Relaxed structures from a DFT study of an adlayer of Me-amd on Si-terminated NiSi2(111)

They can include metastable forms and reference structures, such as a clean host or a free molecule. Learned potentials proposed many of the starting structures, and made any amorphous part.

A slab (C28H63N14Ni48Si96), relaxed in rev-vdW-DF2 with the first 72 atoms held:
249
Lattice="13.3188 0 0 -6.6594 11.5344 0 0 0 30" pbc="T T F"
Si 2.22 0 6
Si 8.879 0 6
Si -1.11 1.922 6
Si 5.549 1.922 6
Si 2.22 3.845 6
Si 8.879 3.845 6
Si -1.11 5.767 6
Si 5.55 5.767 6
Si -4.44 7.69 6
Si 2.22 7.69 6
Si -1.11 9.612 6
Si 5.55 9.612 6
Ni 4.44 0 6.785
Ni 11.099 0 6.785
Ni 1.11 1.922 6.785
Ni 7.769 1.922 6.785
Ni -2.22 3.845 6.785
Ni 4.44 3.845 6.785
Ni 1.11 5.767 6.785
Ni 7.769 5.767 6.785
Ni -2.22 7.69 6.785
Ni 4.44 7.69 6.785
Ni -5.549 9.612 6.785
Ni 1.11 9.612 6.785
Si 0 0 7.57
Si 6.659 0 7.57
Si 3.33 1.922 7.57
Si 9.989 1.922 7.57
Si 0 3.845 7.57
Si 6.659 3.845 7.57
Si -3.33 5.767 7.57
Si 3.33 5.767 7.57
Si 0 7.69 7.57
Si 6.659 7.69 7.57
Si -3.33 9.612 7.57
Si 3.33 9.612 7.57
Si 4.44 0 9.139
Si 11.099 0 9.139
Si 1.11 1.922 9.139
Si 7.769 1.922 9.139
Si -2.22 3.845 9.139
Si 4.44 3.845 9.139
Si 1.11 5.767 9.139
Si 7.769 5.767 9.139
Si -2.22 7.69 9.139
Si 4.44 7.69 9.139
Si -5.549 9.612 9.139
Si 1.11 9.612 9.139
Ni 0 0 9.924
Ni 6.659 0 9.924
Ni 3.33 1.922 9.924
Ni 9.989 1.922 9.924
Ni 0 3.845 9.924
Ni 6.659 3.845 9.924
Ni -3.33 5.767 9.924
Ni 3.33 5.767 9.924
Ni 0 7.69 9.924
Ni 6.659 7.69 9.924
Ni -3.33 9.612 9.924
Ni 3.33 9.612 9.924
Si 2.22 0 10.709
Si 8.879 0 10.709
Si -1.11 1.922 10.709
Si 5.549 1.922 10.709
Si 2.22 3.845 10.709
Si 8.879 3.845 10.709
Si -1.11 5.767 10.709
Si 5.55 5.767 10.709
Si -4.44 7.69 10.709
Si 2.22 7.69 10.709
Si -1.11 9.612 10.709
Si 5.55 9.612 10.709
Si 0.045 0.009 12.306
Si 6.625 0.011 12.297
Si 3.321 1.905 12.291
Si 10 1.936 12.276
Si 6.67 3.844 12.302
Si 0.002 3.884 12.287
Si -3.326 5.792 12.273
Si 3.339 5.762 12.304
Si -0.02 7.708 12.301
Si 6.698 7.703 12.304
Si -3.3 9.616 12.287
Si 3.322 9.615 12.299
Ni 8.851 0.017 13.026
Ni -1.087 1.968 12.992
Ni 2.216 3.837 13.045
Ni 8.919 3.849 13.017
Ni -1.148 5.796 13.045
Ni 2.207 7.685 13.039
Ni 5.573 9.621 13.033
Ni 5.512 1.93 13.051
Ni 5.576 5.769 13.052
Ni -4.396 7.705 13.051
Ni -1.111 9.624 13.092
Ni -4.4 11.501 13.086
Si 11.112 0.03 13.686
Si 1.123 1.884 13.828
Si 7.738 1.958 13.799
Si 1.068 5.76 13.803
Si 7.821 5.78 13.829
Si 4.438 7.69 13.823
Si 4.422 3.846 13.885
Si -2.192 3.861 13.928
Si -5.504 9.577 13.927
Si 1.099 9.617 13.885
Si -2.204 7.71 13.998
Si -2.198 11.527 14.037
Si 8.831 0.063 15.408
Si -1.076 1.945 15.404
Si 2.169 3.78 15.45
Si 8.961 3.862 15.421
Si 5.57 5.769 15.437
Si 2.202 7.659 15.434
Si 5.559 9.605 15.426
Si 5.487 1.967 15.518
Si -1.182 5.769 15.508
Si -4.335 7.693 15.533
Si -1.069 9.638 15.579
Si -4.353 11.418 15.596
Ni 11.054 0.08 15.897
Ni 1.037 5.679 16.044
Ni 1.11 1.775 16.085
Ni 7.703 2.051 16.05
Ni 7.884 5.749 16.083
Ni 4.417 7.699 16.112
Ni 4.346 3.922 16.195
Ni 7.77 9.519 16.232
Ni 1.209 9.644 16.194
Ni -2.159 3.797 16.265
Ni -2.159 7.716 16.328
Ni 4.522 0.032 16.424
Si 9.879 1.881 16.841
Si 6.5 11.435 16.841
Si 6.633 4.007 16.918
Si 3.16 5.861 16.948
Si 3.497 9.744 16.883
Si 3.224 1.996 17.039
Si 6.603 7.441 16.968
Si 0.217 7.634 16.994
Si 6.932 0.118 17.09
Si 0.193 3.695 17.056
Si 9.926 5.56 17.263
Si -3.219 9.626 17.375
H -1.225 6.104 18.396
H 8.859 7.604 18.385
N 9.718 1.561 18.65
H 11.693 2.197 18.624
N 6.085 11.123 18.642
N 6.502 4.428 18.732
N 6.273 6.78 18.731
N 3.929 10.141 18.685
H 1.426 0.101 18.789
H 6.172 2.392 18.832
N 2.654 6.037 18.777
N 0.775 7.502 18.812
N 7.638 0.435 18.859
N 2.81 2.121 18.879
N 0.809 3.422 18.926
H 5.728 8.74 18.944
H 2.155 9.158 18.866
H 4.19 0.578 19.015
H 3.956 4.428 18.966
H 7.719 8.789 19.049
H -0.743 8.927 19.007
H -2.114 7.46 19.131
H -1.061 4.257 19.225
N -3.063 5.561 19.21
C -1.873 6.397 19.231
C -4.642 8.292 19.223
C 10.871 2.122 19.348
N -3.566 9.268 19.284
C 4.99 10.698 19.289
H -0.794 10.981 19.318
C 8.708 1.065 19.374
C 6.433 5.601 19.361
C 1.734 6.784 19.416
C 0.558 0.002 19.452
C 1.814 2.76 19.519
C 6.382 3.216 19.526
C 2.904 9.579 19.54
C 3.48 5.178 19.614
C 5.748 7.845 19.561
C 0.005 8.434 19.639
C 3.611 1.213 19.695
H 10.622 3.119 19.726
C 6.642 0.018 19.825
C -0.196 3.974 19.827
H 0.362 0.976 19.92
H 4.714 7.624 19.869
H 7.324 3.03 20.054
H 4.257 5.755 20.115
H -1.286 6.229 20.14
H 8.629 7.661 20.121
H 0.647 9.211 20.053
H 11.205 1.487 20.175
H 5.545 3.289 20.237
H 3.299 8.787 20.192
H 2.408 10.325 20.165
H -5.861 10.8 20.224
H 2.982 0.557 20.31
H 6.153 0.866 20.328
H 0.168 4.87 20.347
H 4.308 1.743 20.362
H 2.897 4.674 20.387
C 9.792 5.321 20.485
H -0.519 7.96 20.473
H 6.347 8.044 20.461
H -0.538 3.248 20.582
C -3.275 9.666 20.575
H 0.4 10.915 20.615
N 9.049 4.294 20.803
C 5.026 10.726 20.807
C 8.772 1.185 20.882
C 6.466 5.646 20.876
C 1.832 6.857 20.934
N -2.104 10.107 20.917
C 1.854 2.717 21.046
H 12.234 0.059 21.188
H 9.544 1.881 21.202
H 7.319 6.264 21.19
H -2.693 7.231 21.234
H 5.536 9.829 21.195
H 4.027 10.741 21.245
H 7.816 1.54 21.279
H 6.587 4.661 21.319
H 5.568 6.104 21.314
H 2.873 6.79 21.271
H 1.413 7.787 21.325
H 7.985 9.226 21.298
H 8.944 0.211 21.367
H 1.331 1.833 21.448
H 2.886 2.667 21.41
H 1.286 6.032 21.421
H 1.384 3.597 21.493
C -3.064 6.269 21.596
C -4.357 9.565 21.653
H -4.485 10.556 22.122
C 8.782 4.082 22.213
H -2.27 5.802 22.206
H 8.035 3.283 22.336
H 9.421 6.468 22.284
C -1.889 10.545 22.275
H -0.833 10.834 22.404
H -4.037 8.886 22.459
H -2.498 11.432 22.558
H 9.687 3.758 22.767
H 8.386 4.957 22.763
H -2.103 9.765 23.034

A slab (C28H63N14Ni48Si96), relaxed in rev-vdW-DF2 with the first 72 atoms held:
249
Lattice="13.3188 0 0 -6.6594 11.5344 0 0 0 30" pbc="T T F"
Si 2.22 0 6
Si 8.879 0 6
Si -1.11 1.922 6
Si 5.549 1.922 6
Si 2.22 3.845 6
Si 8.879 3.845 6
Si -1.11 5.767 6
Si 5.55 5.767 6
Si -4.44 7.69 6
Si 2.22 7.69 6
Si -1.11 9.612 6
Si 5.55 9.612 6
Ni 4.44 0 6.785
Ni 11.099 0 6.785
Ni 1.11 1.922 6.785
Ni 7.769 1.922 6.785
Ni -2.22 3.845 6.785
Ni 4.44 3.845 6.785
Ni 1.11 5.767 6.785
Ni 7.769 5.767 6.785
Ni -2.22 7.69 6.785
Ni 4.44 7.69 6.785
Ni -5.549 9.612 6.785
Ni 1.11 9.612 6.785
Si 0 0 7.57
Si 6.659 0 7.57
Si 3.33 1.922 7.57
Si 9.989 1.922 7.57
Si 0 3.845 7.57
Si 6.659 3.845 7.57
Si -3.33 5.767 7.57
Si 3.33 5.767 7.57
Si 0 7.69 7.57
Si 6.659 7.69 7.57
Si -3.33 9.612 7.57
Si 3.33 9.612 7.57
Si 4.44 0 9.139
Si 11.099 0 9.139
Si 1.11 1.922 9.139
Si 7.769 1.922 9.139
Si -2.22 3.845 9.139
Si 4.44 3.845 9.139
Si 1.11 5.767 9.139
Si 7.769 5.767 9.139
Si -2.22 7.69 9.139
Si 4.44 7.69 9.139
Si -5.549 9.612 9.139
Si 1.11 9.612 9.139
Ni 0 0 9.924
Ni 6.659 0 9.924
Ni 3.33 1.922 9.924
Ni 9.989 1.922 9.924
Ni 0 3.845 9.924
Ni 6.659 3.845 9.924
Ni -3.33 5.767 9.924
Ni 3.33 5.767 9.924
Ni 0 7.69 9.924
Ni 6.659 7.69 9.924
Ni -3.33 9.612 9.924
Ni 3.33 9.612 9.924
Si 2.22 0 10.709
Si 8.879 0 10.709
Si -1.11 1.922 10.709
Si 5.549 1.922 10.709
Si 2.22 3.845 10.709
Si 8.879 3.845 10.709
Si -1.11 5.767 10.709
Si 5.55 5.767 10.709
Si -4.44 7.69 10.709
Si 2.22 7.69 10.709
Si -1.11 9.612 10.709
Si 5.55 9.612 10.709
Si 0.025 0.001 12.307
Si 6.662 0.016 12.308
Si 3.327 1.918 12.295
Si 10.006 1.924 12.282
Si 6.656 3.835 12.289
Si 0.007 3.85 12.295
Si -3.324 5.792 12.276
Si 3.342 5.78 12.283
Si -0.01 7.699 12.297
Si 6.68 7.705 12.302
Si -3.309 9.646 12.291
Si 3.336 9.632 12.305
Ni -1.1 1.92 13.018
Ni 5.525 1.926 13.045
Ni 8.899 3.847 12.992
Ni 2.242 3.862 13
Ni -1.134 5.764 13.042
Ni 5.552 5.753 13.049
Ni -4.401 7.732 13.044
Ni 2.215 7.694 13.04
Ni -1.105 9.626 13.035
Ni 5.564 9.618 13.048
Ni 8.896 0.026 13.093
Ni -4.423 11.533 13.118
Si 7.793 5.78 13.736
Si 1.115 1.948 13.826
Si 7.742 1.955 13.84
Si 1.096 5.753 13.805
Si 4.441 7.692 13.817
Si 1.097 9.619 13.846
Si 11.14 0.005 13.902
Si 4.417 3.827 13.941
Si 11.102 3.817 13.87
Si -2.183 7.712 13.93
Si -5.541 9.605 13.94
Si -2.185 11.523 13.974
Si 2.211 3.872 15.436
Si 8.886 3.867 15.371
Si 2.198 7.686 15.435
Si 8.914 0.04 15.489
Si -1.088 1.926 15.488
Si 5.493 1.943 15.531
Si -1.134 5.703 15.466
Si 5.537 5.751 15.451
Si -4.335 7.774 15.476
Si -1.074 9.629 15.524
Si 5.575 9.598 15.497
Si -4.402 11.528 15.557
Ni 1.045 5.724 16.048
Ni 7.829 5.822 15.961
Ni 1.102 2 16.072
Ni 7.715 2.06 16.093
Ni 4.409 7.656 16.088
Ni 1.153 9.624 16.123
Ni 11.167 0.006 16.212
Ni 11.07 3.765 16.165
Ni -2.114 7.693 16.245
Ni 4.372 3.878 16.273
Ni -5.513 9.595 16.251
Ni -2.169 11.513 16.302
Si 9.97 5.747 16.758
Si 6.627 7.539 16.905
Si 3.369 9.591 16.92
Si 0.169 0.1 17.021
Si 6.909 0.128 17.047
Si 3.167 1.848 17.039
Si 9.875 1.875 16.978
Si 6.661 4.052 16.966
Si 3.13 5.856 16.989
Si 0.181 7.614 17.038
Si 0.033 3.846 17.195
Si -3.235 9.598 17.288
H 8.722 7.614 18.285
H -1.357 5.889 18.423
N 7.712 0.103 18.737
N 6.364 6.98 18.686
N 0.611 0.372 18.79
N 2.799 1.371 18.801
N 9.57 1.571 18.785
H -2.443 4.561 18.831
N 6.799 4.64 18.767
N 2.772 6.212 18.793
H 5.408 8.83 18.809
H 4.491 5.058 18.922
N 0.656 7.345 18.864
N -0.343 4.14 19.008
H -0.293 10.075 18.962
H 11.398 2.532 19.057
H 6.939 2.583 19.054
C -1.491 5.038 19.106
N -3.399 9.115 19.099
H 5.297 11.228 19.054
H 4.141 2.902 19.245
C -4.04 7.813 19.205
H -1.255 8.11 19.182
H 1.429 9.645 19.238
H 4.845 1.247 19.259
C 6.708 5.855 19.342
H -3.318 6.985 19.337
C 1.749 0.791 19.407
C 8.631 0.841 19.399
C 1.728 6.759 19.439
C 0.652 10.408 19.404
C 3.971 1.857 19.539
C 5.972 8.154 19.471
C 3.775 5.518 19.611
C 10.522 2.251 19.654
C 7.021 3.497 19.657
C 6.176 11.455 19.674
C -0.402 7.777 19.785
H 6.841 8.709 19.856
H 8.567 7.785 20.035
H 10.08 3.169 20.077
H 8.02 3.523 20.115
H -1.596 5.446 20.114
H 3.294 4.715 20.177
H 6.436 10.558 20.244
C 0.215 3.819 20.256
H 4.306 6.212 20.275
H 5.309 7.897 20.307
C -2.864 9.59 20.291
N -2.175 10.68 20.327
H 12.557 0.68 20.41
N 1.487 3.641 20.41
H -0.733 6.964 20.439
H -0.09 8.597 20.44
H 10.847 1.608 20.479
H 6.266 3.446 20.46
H 0.486 10.536 20.476
H 3.854 1.823 20.622
C 6.963 5.919 20.832
C 1.773 0.49 20.88
C 8.642 0.845 20.901
C 1.747 6.791 20.95
H 3.272 9.285 20.993
H -4.95 10.932 21.004
H 7.927 5.44 21.066
H -1.763 3.922 21.249
H 6.993 6.944 21.209
H 9.504 0.249 21.306
H 7.706 0.475 21.324
H 8.798 1.865 21.278
H 1.596 7.82 21.302
H 5.545 0.555 21.437
H 2.67 0.831 21.387
H 0.891 0.894 21.397
H 6.192 5.373 21.4
H 0.929 6.183 21.359
H 2.68 6.427 21.378
H -2.906 7.694 21.395
C -0.712 3.713 21.456
C -3.141 8.758 21.538
C -1.655 11.143 21.596
H 3.046 3.289 21.773
C 1.96 3.47 21.777
H -4.205 8.817 21.825
H -0.674 2.684 21.87
C 3.728 9.457 21.984
N 4.381 10.733 21.974
H -0.939 10.44 22.067
H 4.394 8.584 22.183
H 1.485 2.648 22.332
H -0.387 4.391 22.263
H 1.798 4.383 22.383
H -2.554 9.121 22.388
H -2.437 11.343 22.355
H 2.905 9.371 22.735
N 12.358 0.761 23.022
C 5.121 11.096 23.028
H 5.732 9.171 23.822
H 0.091 2.231 24.062
C -0.203 1.175 24.181
C 5.29 10.114 24.184
H 0.741 0.604 24.331
H 4.311 9.849 24.616
H 5.925 10.494 24.99
H 12.557 1.116 25.137

A slab (C32H72N16Ni48Si96), relaxed in rev-vdW-DF2 with the first 72 atoms held:
264
Lattice="13.3188 0 0 -6.6594 11.5344 0 0 0 30" pbc="T T F"
Si 2.22 0 6
Si 8.879 0 6
Si -1.11 1.922 6
Si 5.549 1.922 6
Si 2.22 3.845 6
Si 8.879 3.845 6
Si -1.11 5.767 6
Si 5.55 5.767 6
Si -4.44 7.69 6
Si 2.22 7.69 6
Si -1.11 9.612 6
Si 5.55 9.612 6
Ni 4.44 0 6.785
Ni 11.099 0 6.785
Ni 1.11 1.922 6.785
Ni 7.769 1.922 6.785
Ni -2.22 3.845 6.785
Ni 4.44 3.845 6.785
Ni 1.11 5.767 6.785
Ni 7.769 5.767 6.785
Ni -2.22 7.69 6.785
Ni 4.44 7.69 6.785
Ni -5.549 9.612 6.785
Ni 1.11 9.612 6.785
Si 0 0 7.57
Si 6.659 0 7.57
Si 3.33 1.922 7.57
Si 9.989 1.922 7.57
Si 0 3.845 7.57
Si 6.659 3.845 7.57
Si -3.33 5.767 7.57
Si 3.33 5.767 7.57
Si 0 7.69 7.57
Si 6.659 7.69 7.57
Si -3.33 9.612 7.57
Si 3.33 9.612 7.57
Si 4.44 0 9.139
Si 11.099 0 9.139
Si 1.11 1.922 9.139
Si 7.769 1.922 9.139
Si -2.22 3.845 9.139
Si 4.44 3.845 9.139
Si 1.11 5.767 9.139
Si 7.769 5.767 9.139
Si -2.22 7.69 9.139
Si 4.44 7.69 9.139
Si -5.549 9.612 9.139
Si 1.11 9.612 9.139
Ni 0 0 9.924
Ni 6.659 0 9.924
Ni 3.33 1.922 9.924
Ni 9.989 1.922 9.924
Ni 0 3.845 9.924
Ni 6.659 3.845 9.924
Ni -3.33 5.767 9.924
Ni 3.33 5.767 9.924
Ni 0 7.69 9.924
Ni 6.659 7.69 9.924
Ni -3.33 9.612 9.924
Ni 3.33 9.612 9.924
Si 2.22 0 10.709
Si 8.879 0 10.709
Si -1.11 1.922 10.709
Si 5.549 1.922 10.709
Si 2.22 3.845 10.709
Si 8.879 3.845 10.709
Si -1.11 5.767 10.709
Si 5.55 5.767 10.709
Si -4.44 7.69 10.709
Si 2.22 7.69 10.709
Si -1.11 9.612 10.709
Si 5.55 9.612 10.709
Si 0.005 0.014 12.305
Si 6.671 0.017 12.308
Si 3.334 1.921 12.289
Si 10 1.938 12.29
Si 6.674 3.848 12.294
Si -0.003 3.853 12.297
Si -3.326 5.78 12.283
Si 3.354 5.784 12.29
Si -0.009 7.678 12.296
Si 6.687 7.704 12.3
Si -3.308 9.625 12.284
Si 3.335 9.64 12.296
Ni -1.12 1.944 13.042
Ni 5.54 1.942 13.034
Ni 2.247 3.862 12.991
Ni 8.899 3.853 13.016
Ni -4.402 7.716 13.043
Ni 2.222 7.7 13.038
Ni -1.098 9.601 13.034
Ni 5.554 9.621 13.027
Ni 8.897 0.031 13.093
Ni -1.143 5.749 13.05
Ni 5.575 5.765 13.052
Ni -4.426 11.525 13.077
Si 1.107 1.945 13.777
Si 1.085 5.754 13.769
Si 7.809 5.775 13.812
Si 4.453 7.696 13.818
Si 1.112 9.624 13.834
Si 11.141 0.009 13.903
Si 7.757 1.966 13.86
Si 4.432 3.847 13.914
Si -2.192 7.673 13.929
Si 7.763 9.589 13.887
Si -2.177 11.532 13.868
Si 11.079 3.834 13.986
Si 2.213 3.878 15.419
Si 2.211 7.688 15.421
Si 8.92 0.053 15.493
Si -1.116 1.961 15.544
Si 5.515 1.975 15.509
Si 8.891 3.887 15.463
Si 5.573 5.762 15.457
Si -4.343 7.693 15.471
Si -1.051 9.598 15.462
Si 5.564 9.593 15.468
Si -4.416 11.522 15.459
Si -1.187 5.68 15.567
Ni 1.117 1.972 16.011
Ni 1.036 5.718 15.993
Ni 7.707 2.043 16.118
Ni 7.856 5.811 16.055
Ni 4.412 7.66 16.091
Ni 1.166 9.645 16.116
Ni 11.186 0.005 16.207
Ni 4.377 3.902 16.234
Ni -2.138 7.664 16.241
Ni 7.78 9.57 16.181
Ni -2.131 11.529 16.154
Ni 11.023 3.794 16.33
Si 3.207 1.866 16.895
Si 0.174 7.639 16.926
Si -3.254 9.625 16.853
Si 3.377 9.593 16.921
Si 0.213 0.089 17.013
Si 9.825 1.825 17.034
Si 6.648 4.045 16.995
Si 3.112 5.873 16.983
Si 6.612 7.504 16.96
Si 6.87 0.076 17.061
Si 0.124 3.769 17.123
Si 9.886 5.816 17.343
H 8.649 8.037 18.301
H -1.013 5.717 18.383
N 3.026 1.264 18.621
N 6.289 6.916 18.713
N 0.621 7.52 18.714
N 0.855 0.242 18.753
N 9.585 1.22 18.767
H 5.069 1.667 18.751
N 6.714 4.566 18.787
N 2.638 6.235 18.753
H 5.586 8.877 18.798
N 7.435 0.157 18.859
H 11.547 1.958 18.902
N 0.014 3.968 18.918
H -0.901 8.935 18.872
H 6.974 2.516 19.018
H 4.399 5.169 19.022
H -2.03 4.491 19.184
C -1.038 4.954 19.17
N -3.681 6.393 19.167
C -4.09 7.796 19.2
H -3.244 8.508 19.245
H -1.184 11.028 19.232
H 5.612 11.025 19.214
C 2.08 0.549 19.251
C 4.158 1.846 19.337
C 1.575 6.819 19.349
C 8.583 0.603 19.422
H 3.992 2.928 19.409
C 6.567 5.769 19.374
C 5.774 8.049 19.492
C -0.444 8.163 19.505
C 10.698 1.749 19.572
C 3.568 5.524 19.639
C 6.98 3.407 19.656
C 6.57 11.191 19.725
H -1.236 7.443 19.755
C -0.284 11.285 19.808
H 10.379 2.698 20.024
H 4.816 7.812 19.975
C 0.51 3.454 20.131
H 7.978 3.499 20.112
H 3.074 4.638 20.064
H -0.868 5.471 20.125
H 8.568 7.998 20.058
H 6.919 10.233 20.118
H 11.038 1.051 20.343
H 4.296 1.442 20.339
N 1.759 3.2 20.307
H 6.472 8.404 20.261
H 6.204 3.295 20.431
H 3.945 6.176 20.435
H -0.076 8.627 20.43
H -4.366 10.339 20.404
H -0.005 10.436 20.439
H 6.13 0.579 20.487
C 9.799 5.885 20.461
H 13.067 0.312 20.591
C -4.253 11.424 20.566
N 9.646 4.625 20.729
H 3.43 0.035 20.915
C 8.781 0.401 20.904
C 6.62 5.796 20.881
C 1.506 6.704 20.852
H -1.493 3.533 20.986
H 3.063 11.391 21.089
H 7.444 5.171 21.231
H 1.686 5.666 21.156
H -2.819 7.85 21.247
C -0.466 3.328 21.276
H 5.692 5.388 21.316
H 6.753 6.805 21.276
H 0.555 7.041 21.268
H 2.292 7.324 21.315
H 1.705 0.153 21.37
H 8.878 1.371 21.415
H 1.321 11.366 21.379
C -3.184 6.868 21.567
H -0.417 2.311 21.709
H 3.257 2.682 21.686
C 2.177 2.887 21.667
H 1.657 2.026 22.112
H -0.196 4.029 22.087
C 9.716 4.21 22.122
H 4.584 8.191 22.133
H 9.639 3.115 22.181
H -2.404 6.432 22.211
H -4.058 7.033 22.223
H 2.003 3.744 22.348
H 2.418 9.314 22.451
N 0.341 9.5 22.486
N 5.55 9.996 22.538
H 10.652 4.491 22.638
N -1.933 9.773 22.553
H 8.89 4.633 22.727
H -4.021 9.771 22.655
C 5.181 8.659 22.932
H 6.052 7.988 23.117
N -0.215 0.487 23.163
C 1.596 9.367 23.182
C -0.777 9.652 23.207
C -3.152 9.855 23.326
C 6.166 10.745 23.455
H 1.663 8.453 23.813
H 0.252 2.376 23.919
H 4.568 8.614 23.857
H 1.836 10.219 23.855
H -3.27 10.822 23.864
H -3.263 9.057 24.09
C 0.274 1.323 24.236
H 1.327 1.105 24.527
H 6.903 9.119 24.697
C -0.685 9.68 24.728
C 6.536 10.149 24.809
H -0.317 8.714 25.112
H 0.044 10.438 25.053
H -0.326 1.254 25.165
H -1.639 9.898 25.216
H -6.008 10.726 25.326
H 5.655 10.102 25.471
